Relaxed crystal structures

Cs4CdSb2Cl12 (R-3m), relaxed in r2SCAN+rVV10:
{"group": "R-3m", "cell": {"a": 7.506, "c": 36.645}, "sites": [["Cs", "6c", 0, 0, 0.1236], ["Cs", "6c", 0, 0, 0.3743], ["Cd", "3a", 0, 0, 0], ["Sb", "6c", 0, 0, 0.2446], ["Cl", "18h", 0.1601, 0.8399, 0.207], ["Cl", "18h", 0.162, 0.838, 0.9586]]}

Cs4BiSbCl12 (P4/mmm), relaxed in r2SCAN+rVV10:
{"group": "P4/mmm", "cell": {"a": 7.426, "c": 10.132}, "sites": [["Cs", "4i", 0, 0.5, 0.2327], ["Bi", "1a", 0, 0, 0], ["Sb", "1d", 0.5, 0.5, 0.5], ["Cl", "4j", 0.2569, 0.2569, 0], ["Cl", "2g", 0, 0, 0.2685], ["Cl", "4k", 0.2708, 0.2708, 0.5], ["Cl", "2h", 0.5, 0.5, 0.2641]]}

Cs4BiSbCl12 (R-3m), relaxed in r2SCAN+rVV10:
{"group": "R-3m", "cell": {"a": 7.414, "c": 35.378}, "sites": [["Cs", "6c", 0, 0, 0.1208], ["Cs", "6c", 0, 0, 0.3679], ["Bi", "3a", 0, 0, 0], ["Sb", "3b", 0, 0, 0.5], ["Cl", "18h", 0.1688, 0.8312, 0.9545], ["Cl", "18h", 0.1528, 0.8472, 0.4606]]}

Rb4BiSbCl12 (R-3), relaxed in r2SCAN+rVV10:
{"group": "R-3", "cell": {"a": 7.294, "c": 34.677}, "sites": [["Rb", "6c", 0, 0, 0.1184], ["Rb", "6c", 0, 0, 0.3649], ["Bi", "3a", 0, 0, 0], ["Sb", "3b", 0, 0, 0.5], ["Cl", "18f", 0.2099, 0.8698, 0.954], ["Cl", "18f", 0.178, 0.8685, 0.4601]]}

Cs4BiSbCl12 (R-3m), relaxed in r2SCAN+rVV10:
{"group": "R-3m", "cell": {"a": 7.32, "c": 36.768}, "sites": [["Cs", "6c", 0, 0, 0.1179], ["Cs", "6c", 0, 0, 0.2986], ["Bi", "3a", 0, 0, 0], ["Sb", "3b", 0, 0, 0.5], ["Cl", "18h", 0.17, 0.83, 0.0435], ["Cl", "18h", 0.1581, 0.8419, 0.4631]]}

Cs4BiSbCl12 (R3m), relaxed in r2SCAN+rVV10:
{"group": "R3m", "cell": {"a": 7.402, "c": 35.95}, "sites": [["Bi", "3a", 0, 0, 0], ["Sb", "3a", 0, 0, 0.1682], ["Cs", "3a", 0, 0, 0.6992], ["Cs", "3a", 0, 0, 0.4509], ["Cs", "3a", 0, 0, 0.8809], ["Cs", "3a", 0, 0, 0.2972], ["Cl", "9b", 0.1718, 0.8282, 0.0428], ["Cl", "9b", 0.8452, 0.1548, 0.1304], ["Cl", "9b", 0.1529, 0.8471, 0.2068], ["Cl", "9b", 0.8314, 0.1686, 0.9546]]}
